Relaxed surfaces of Ni3Mg10O16 (C2/m)

Miller indices refer to the conventional cell with roughly a = 8.3 Å, b = 8.3 Å, c = 16.5 Å, beta = 91.1°. A slab's termination, or an adsorbate's site, needn't be the most stable one. Unless it was free, the lattice is the bulk crystal's, which may come from another functional.

A (001) slab (20 Mg, 6 Ni and 32 O atoms), relaxed in r2SCAN+U with the first 22 atoms held:
58
Lattice="5.8646 0 0 -0.0161 5.8646 0 0 0 29.0456" pbc="T T F"
O 1.118 4.734 11.527
O 5.744 0.12 13.218
O 2.55 0.109 13.379
Mg 1.229 1.715 13.385
O 5.747 3.314 13.379
Mg 4.137 4.631 13.385
Ni 1.194 4.658 13.4
O 2.525 3.33 13.551
O 1.272 4.58 15.332
Mg 2.723 0.332 15.399
O 1.307 1.877 15.437
Mg 5.524 3.141 15.399
Ni 2.626 3.23 15.436
O 3.975 4.552 15.437
O 3.937 1.922 15.509
O 2.605 3.25 17.323
O 2.627 0.286 17.514
Mg 1.165 1.76 17.51
Mg 4.087 1.773 17.536
O 5.57 3.237 17.514
Mg 1.145 4.706 17.52
Mg 4.092 4.695 17.51
O 1.551 4.302 7.002
Mg 2.725 0.075 7.239
O 1.487 1.746 7.248
Mg 5.781 3.139 7.239
O 4.107 4.373 7.248
Ni 2.794 3.062 7.347
O 4.144 1.716 7.385
O 2.923 2.934 9.145
O 2.907 0.287 9.289
Mg 1.285 1.604 9.269
Ni 4.252 1.608 9.278
O 5.569 2.957 9.289
Mg 4.248 4.576 9.269
O 5.578 0.286 9.453
O 4.334 1.526 11.164
Mg 2.734 0.201 11.335
Ni 5.665 0.199 11.338
O 1.13 1.532 11.332
Mg 5.655 3.13 11.335
O 4.32 4.73 11.332
O 5.564 0.3 17.724
Mg 2.634 0.292 19.605
Ni 5.566 0.298 19.618
O 1.036 1.633 19.595
O 4.228 1.633 19.598
Mg 5.564 3.23 19.605
O 1.022 4.83 19.599
O 4.218 4.824 19.595
O 5.567 0.297 21.567
Mg 1.213 1.811 21.643
Mg 4.047 1.812 21.646
Mg 1.206 4.646 21.648
Mg 4.041 4.646 21.643
O 2.635 0.296 21.69
O 5.56 3.229 21.69
O 2.627 3.229 21.937

A (001) slab (20 Mg, 6 Ni and 32 O atoms), relaxed in r2SCAN+U with the first 28 atoms held:
58
Lattice="5.8646 0 0 -0.0161 5.8646 0 0 0 29.079" pbc="T T F"
O 2.55 0.109 11.421
Mg 1.229 1.715 11.427
O 5.747 3.314 11.421
Mg 4.137 4.631 11.427
Ni 1.194 4.658 11.442
O 2.525 3.33 11.593
Mg 2.723 0.332 13.441
Mg 5.524 3.141 13.441
O 1.272 4.58 13.374
O 1.307 1.877 13.479
Ni 2.626 3.23 13.478
O 3.975 4.552 13.479
O 3.937 1.922 13.551
O 2.605 3.25 15.365
O 2.627 0.286 15.556
Mg 1.165 1.76 15.552
Mg 4.087 1.773 15.578
O 5.57 3.237 15.556
Mg 1.145 4.706 15.562
Mg 4.092 4.695 15.552
O 5.564 0.3 15.753
Mg 2.635 0.297 17.647
Ni 5.567 0.297 17.647
O 1.039 1.636 17.647
O 4.227 1.633 17.646
Mg 5.559 3.229 17.647
O 1.027 4.825 17.647
O 4.215 4.821 17.647
O 2.975 2.881 7.091
O 2.91 0.325 7.343
Mg 1.34 1.718 7.332
O 5.532 2.954 7.343
Mg 4.134 4.52 7.332
Ni 4.218 1.642 7.441
O 5.568 0.296 7.478
O 4.347 1.514 9.238
Mg 2.712 0.185 9.366
Ni 5.673 0.191 9.374
O 1.129 1.536 9.38
Mg 5.671 3.152 9.366
O 4.316 4.732 9.38
O 1.119 4.732 9.571
O 5.746 0.118 11.259
O 5.567 0.297 19.534
O 2.635 0.297 19.726
Mg 1.147 1.745 19.744
Mg 4.115 1.745 19.746
O 5.559 3.229 19.726
Mg 1.138 4.713 19.745
Mg 4.106 4.713 19.744
O 2.627 3.229 19.892
Ni 2.626 3.229 21.699
Mg 2.635 0.297 21.848
O 1.319 1.918 21.802
O 3.938 1.921 21.803
Mg 5.559 3.229 21.848
O 1.315 4.537 21.803
O 3.934 4.54 21.802

A (010) slab (60 Mg, 18 Ni and 96 O atoms), relaxed in r2SCAN+U with the first 58 atoms held:
174
Lattice="8.3053 0 0 0.28 16.5403 0 0 0 24.8661" pbc="T T F"
Ni 4.153 0 11.301
O 2.271 0.193 11.301
O 4.043 1.884 11.301
Ni 2.163 2.066 11.301
O 0.283 2.216 11.301
O 2.053 3.998 11.301
Ni 0.142 4.102 11.301
O 6.595 4.174 11.301
O 0.17 5.989 11.301
Mg 2.232 6.186 11.301
Mg 6.383 6.202 11.301
O 4.297 6.376 11.301
O 2.4 8.271 11.301
Ni 4.293 8.27 11.301
O 6.185 8.27 11.301
O 4.288 10.164 11.301
Mg 2.202 10.338 11.301
Mg 6.353 10.355 11.301
O 8.415 10.551 11.301
O 1.99 12.366 11.301
Ni 8.444 12.438 11.301
O 6.532 12.543 11.301
O 8.302 14.324 11.301
Ni 6.422 14.475 11.301
O 4.542 14.657 11.301
O 6.314 16.347 11.301
O 4.153 0 13.183
O 2.144 2.045 13.179
O 0.12 4.103 13.191
O 4.293 8.27 13.193
O 8.466 12.437 13.191
O 6.441 14.495 13.179
Mg 6.332 4.065 13.284
Mg 2.253 12.476 13.284
Mg 2.076 0 13.372
Mg 6.229 0 13.372
Mg 0.061 2.051 13.36
Mg 4.214 2.051 13.383
Mg 0.138 6.175 13.374
O 2.215 6.18 13.359
Mg 4.291 6.175 13.37
O 6.367 6.18 13.385
Mg 2.216 8.27 13.372
Mg 6.369 8.27 13.372
O 2.218 10.361 13.385
Mg 4.294 10.365 13.37
O 6.371 10.361 13.359
Mg 8.447 10.365 13.374
Mg 4.372 14.49 13.383
Mg 8.524 14.49 13.36
Mg 2.179 4.065 13.459
Mg 6.406 12.476 13.459
O 0 0 13.561
O 6.297 2.045 13.565
O 4.272 4.103 13.553
O 0.14 8.27 13.55
O 4.313 12.437 13.553
O 2.289 14.495 13.565
O 2.574 4.232 7.142
Mg 2.271 6.23 7.076
Mg 6.427 6.195 7.122
Mg 2.159 10.345 7.122
Mg 6.314 10.31 7.076
O 6.012 12.309 7.142
O 6.471 0.272 7.221
O 8.212 1.853 7.233
O 4.545 2.288 7.213
O 6.253 4.023 7.237
O 4.393 5.978 7.155
O 0.165 6.42 7.159
O 1.992 8.28 7.162
O 6.593 8.26 7.162
O 8.42 10.12 7.159
O 4.192 10.562 7.155
O 2.332 12.518 7.237
O 4.041 14.252 7.213
O 0.373 14.687 7.233
O 2.114 16.269 7.221
Ni 0 0 7.288
Ni 6.375 2.104 7.283
Ni 4.359 4.13 7.27
Ni 0.14 8.27 7.264
Ni 4.226 12.41 7.27
Ni 2.211 14.436 7.283
O 0 0 9.098
O 6.314 2.058 9.092
Mg 2.166 4.087 9.089
O 4.289 4.116 9.084
O 0.14 8.27 9.072
O 4.296 12.424 9.084
Mg 6.419 12.454 9.089
O 2.271 14.483 9.092
Mg 2.106 0.02 9.225
Mg 4.198 2.045 9.209
Mg 0.155 6.159 9.204
O 2.225 6.186 9.242
Mg 4.301 6.213 9.206
O 6.385 6.195 9.234
Mg 2.241 8.269 9.212
Mg 6.344 8.271 9.212
O 2.201 10.346 9.234
Mg 4.285 10.327 9.206
O 6.36 10.354 9.242
Mg 8.43 10.382 9.204
Mg 4.388 14.496 9.209
Mg 6.48 16.52 9.225
Mg 0.1 2.08 9.252
Mg 6.371 4.116 9.314
Mg 2.214 12.424 9.314
Mg 8.485 14.46 9.252
O 4.153 0 9.425
O 2.154 2.057 9.426
O 0.132 4.107 9.42
O 4.293 8.27 9.415
O 8.454 12.433 9.42
O 6.431 14.483 9.426
Ni 0 0 15.445
O 6.427 0.199 15.427
O 8.192 1.881 15.421
Ni 6.316 2.069 15.444
O 4.441 2.225 15.422
O 6.206 4.001 15.421
Ni 4.293 4.109 15.448
O 2.449 4.177 15.44
O 4.321 5.988 15.436
Mg 6.38 6.21 15.437
O 0.138 6.382 15.436
O 2.029 8.267 15.436
O 6.557 8.274 15.436
O 8.447 10.158 15.436
Mg 2.205 10.33 15.437
O 4.264 10.552 15.436
Ni 4.292 12.431 15.448
O 6.137 12.363 15.44
O 2.379 12.54 15.421
O 4.144 14.316 15.422
Ni 2.27 14.472 15.444
O 0.393 14.659 15.421
O 2.159 16.341 15.427
Mg 2.225 6.2 15.452
Ni 0.14 8.27 15.454
Mg 6.361 10.34 15.452
O 0 0 17.357
Mg 2.159 0.072 17.425
Mg 4.104 1.978 17.395
Mg 0.156 2.139 17.415
O 6.299 2.053 17.363
Mg 2.107 4.054 17.419
O 4.284 4.105 17.385
O 0.14 8.27 17.403
O 4.301 12.435 17.385
Mg 6.478 12.487 17.419
Mg 8.429 14.402 17.415
O 2.286 14.487 17.363
Mg 4.481 14.562 17.395
Mg 6.426 16.469 17.425
Mg 6.407 4.131 17.469
Mg 0.143 6.12 17.481
O 2.208 6.194 17.529
O 6.355 6.186 17.501
Mg 4.272 6.252 17.486
Mg 2.287 8.269 17.484
Mg 6.298 8.272 17.484
Mg 4.313 10.288 17.486
O 6.377 10.346 17.529
O 2.23 10.354 17.501
Mg 8.443 10.421 17.481
Mg 2.179 12.409 17.469
O 4.153 0 17.685
O 2.125 2.051 17.724
O 0.082 4.123 17.732
O 8.503 12.417 17.732
O 6.46 14.49 17.724
O 4.293 8.27 17.765

A (20-1) slab (60 Mg, 18 Ni and 96 O atoms), relaxed in r2SCAN+U with the first 58 atoms held:
174
Lattice="8.2825 0 0 4.1412 16.9876 0 0 0 26.1167" pbc="T T F"
O 4.141 14.51 11.203
O 2.252 5.861 11.284
Ni 4.141 5.855 11.263
O 6.031 5.861 11.284
Mg 6.299 14.474 11.341
Mg 10.266 14.474 11.341
O 4.141 3.987 11.555
O 8.282 14.427 11.623
Mg 2.082 3.876 11.809
Mg 6.2 3.876 11.809
Mg 4.141 12.42 11.877
O 6.199 12.422 11.858
Mg 8.282 12.404 11.879
O 10.366 12.422 11.858
O 8.282 3.752 12.013
O 8.282 10.346 12.157
O 1.882 1.893 12.336
O 6.401 1.893 12.336
Ni 8.282 1.893 12.336
Mg 6.212 10.387 12.336
Mg 10.353 10.387 12.336
O 4.141 10.429 12.515
O 8.282 0.034 12.659
O 2.057 8.352 12.815
Mg 4.141 8.37 12.794
O 6.225 8.352 12.815
Mg 8.282 8.354 12.796
Mg 6.223 16.898 12.863
Mg 10.342 16.898 12.863
O 4.141 6.348 13.05
O 8.282 16.788 13.117
Mg 2.158 6.301 13.331
Mg 6.124 6.301 13.331
O 6.393 14.913 13.388
Ni 8.282 14.919 13.409
O 10.172 14.913 13.388
O 8.282 6.264 13.469
O 1.878 4.342 13.826
O 6.405 4.342 13.826
Ni 8.282 4.358 13.802
O 4.141 12.705 13.93
Mg 6.21 12.9 13.879
Mg 10.355 12.9 13.879
O 8.282 13.088 13.867
O 8.282 2.51 14.124
Mg 2.071 2.367 14.358
Mg 6.212 2.367 14.358
Ni 4.141 10.86 14.358
O 6.033 10.86 14.358
O 10.531 10.86 14.358
O 4.141 2.223 14.591
O 8.282 8.633 14.849
Mg 6.21 8.821 14.837
Mg 10.355 8.821 14.837
O 4.141 9.016 14.785
O 2.264 0.391 14.89
Ni 4.141 0.375 14.913
O 6.019 0.391 14.89
O 8.282 13.179 7.038
O 1.779 4.68 7.25
O 6.504 4.68 7.25
Ni 8.282 4.577 7.403
Mg 6.36 13.277 7.396
Mg 10.205 13.277 7.396
O 4.141 13.45 7.481
O 8.282 2.853 7.635
Mg 2.026 2.814 7.821
Mg 6.256 2.814 7.821
Mg 8.282 11.388 7.847
Mg 4.141 11.355 7.905
O 6.193 11.371 7.864
O 10.372 11.371 7.864
O 4.141 2.758 7.992
O 4.141 9.362 8.073
O 2.293 0.914 8.379
O 5.989 0.914 8.379
Mg 6.118 9.407 8.365
O 8.282 9.442 8.425
Mg 10.446 9.407 8.365
Ni 4.141 0.934 8.472
O 8.282 16.136 8.564
O 2.083 7.435 8.802
O 6.2 7.435 8.802
Mg 4.141 7.485 8.756
Mg 8.282 7.451 8.807
O 8.282 5.451 8.935
Mg 6.298 16.004 8.907
Mg 10.267 16.004 8.907
O 4.141 15.842 9.039
Mg 2.041 5.385 9.137
Mg 6.241 5.385 9.137
Ni 4.141 13.984 9.309
O 6.037 13.992 9.276
O 10.527 13.992 9.276
O 4.141 5.327 9.412
O 2.265 3.404 9.807
Ni 4.141 3.434 9.77
O 6.017 3.404 9.807
O 4.141 12.165 9.821
O 8.282 11.739 9.899
Mg 6.21 11.913 9.858
Mg 10.355 11.913 9.858
O 4.141 1.601 10.154
Mg 2.04 1.445 10.339
Mg 6.243 1.445 10.339
O 6.396 9.906 10.347
Ni 8.282 9.901 10.324
O 10.169 9.906 10.347
O 8.282 1.268 10.555
O 4.141 7.685 10.823
Mg 2.073 7.846 10.804
Mg 6.209 7.846 10.804
O 8.282 8.063 10.764
Ni 4.141 16.413 10.869
O 6.017 16.426 10.871
O 10.548 16.426 10.871
O 8.282 15.457 15.239
O 1.884 6.815 15.306
O 6.398 6.815 15.306
Ni 8.282 6.806 15.305
Mg 6.149 15.438 15.382
Mg 10.416 15.438 15.382
O 8.282 4.942 15.591
O 4.141 15.379 15.619
Mg 2.027 4.805 15.822
Mg 6.255 4.805 15.822
Mg 4.141 13.336 15.911
O 6.225 13.373 15.869
Mg 8.282 13.428 15.898
O 10.34 13.373 15.869
O 4.141 4.678 15.974
O 4.141 11.276 16.196
O 2.269 2.845 16.346
O 6.014 2.845 16.346
Ni 4.141 2.831 16.36
Mg 6.183 11.361 16.358
Mg 10.382 11.361 16.358
O 8.282 11.379 16.541
O 4.141 0.985 16.701
Mg 4.141 9.236 16.984
O 6.211 9.29 16.957
Mg 8.282 9.293 16.955
O 10.354 9.29 16.957
Mg 2.112 0.817 17.067
Mg 6.17 0.817 17.067
O 8.282 7.287 17.127
O 8.282 0.746 17.159
Mg 2.049 7.207 17.288
Mg 6.233 7.207 17.288
Ni 4.141 15.808 17.367
O 5.981 15.823 17.394
O 10.584 15.823 17.394
O 4.141 7.167 17.474
Ni 4.141 5.337 17.657
O 2.307 5.33 17.791
O 5.975 5.33 17.791
O 4.141 14.057 17.847
O 8.282 13.681 17.927
Mg 6.231 13.911 17.918
Mg 10.334 13.911 17.918
O 4.141 3.519 18.139
Mg 2.025 3.421 18.317
Mg 6.257 3.421 18.317
O 6.437 11.944 18.348
Ni 8.282 11.874 18.28
O 10.128 11.944 18.348
O 8.282 3.35 18.453
Ni 8.282 1.627 18.723
O 1.772 1.555 18.904
O 6.51 1.555 18.904
O 4.141 9.759 18.938
Mg 6.045 10.129 18.884
O 8.282 10.102 18.89
Mg 10.52 10.129 18.884
